Relaxed crystal structures

InAlO (P21/c), relaxed in r2SCAN:
{"group": "P2_1/c", "cell": {"a": 32.651, "b": 4.85, "c": 5.141, "beta": 91.64}, "sites": [["In", "4e", 0.0957, 0.0663, 0.2685], ["In", "4e", 0.1507, 0.5679, 0.275], ["In", "4e", 0.2346, 0.0793, 0.7799], ["In", "4e", 0.2869, 0.5871, 0.768], ["Al", "4e", 0.0166, 0.6114, 0.752], ["Al", "4e", 0.3639, 0.0523, 0.3833], ["Al", "4e", 0.4261, 0.5103, 0.2437], ["Al", "4e", 0.4685, 0.0055, 0.309], ["O", "4e", 0.3754, 0.1388, 0.7166], ["O", "4e", 0.4134, 0.6481, 0.8858], ["O", "4e", 0.448, 0.1927, 0.0216], ["O", "4e", 0.479, 0.656, 0.1617]]}

InAlO (Cc), no spin, relaxed in r2SCAN:
{"group": "Cc", "cell": {"a": 89.587, "b": 4.843, "c": 5.129, "beta": 88.23}, "sites": [["Al", "4a", 0, 0.1361, 0.986], ["In", "4a", 0.0159, 0.3436, 0.462], ["In", "4a", 0.0464, 0.1787, 0.4308], ["In", "4a", 0.0662, 0.3206, 0.9211], ["In", "4a", 0.0968, 0.1707, 0.9043], ["In", "4a", 0.1162, 0.3291, 0.3933], ["In", "4a", 0.1467, 0.1719, 0.3773], ["In", "4a", 0.166, 0.328, 0.865], ["In", "4a", 0.1965, 0.1723, 0.8484], ["In", "4a", 0.2159, 0.3282, 0.3367], ["In", "4a", 0.2467, 0.1853, 0.3195], ["In", "4a", 0.2669, 0.3148, 0.8091], ["Al", "4a", 0.2958, 0.1383, 0.7818], ["Al", "4a", 0.3088, 0.3679, 0.2596], ["Al", "4a", 0.3356, 0.2021, 0.3478], ["Al", "4a", 0.3582, 0.258, 0.6864], ["Al", "4a", 0.3737, 0.2464, 0.2362], ["Al", "4a", 0.3967, 0.2496, 0.5935], ["Al", "4a", 0.4124, 0.2498, 0.1461], ["Al", "4a", 0.4354, 0.2463, 0.5035], ["Al", "4a", 0.4509, 0.2582, 0.0533], ["Al", "4a", 0.4734, 0.2015, 0.3918], ["O", "4a", 0.3397, 0.1086, 0.6768], ["O", "4a", 0.3537, 0.3997, 0.3341], ["O", "4a", 0.3662, 0.057, 0.957], ["O", "4a", 0.3777, 0.405, 0.5854], ["O", "4a", 0.3928, 0.0976, 0.2437], ["O", "4a", 0.4046, 0.4444, 0.8696], ["O", "4a", 0.4163, 0.0973, 0.4959], ["O", "4a", 0.4315, 0.405, 0.1542], ["O", "4a", 0.4429, 0.0569, 0.7823], ["O", "4a", 0.4554, 0.3997, 0.4056], ["O", "4a", 0.4694, 0.1097, 0.0622]]}
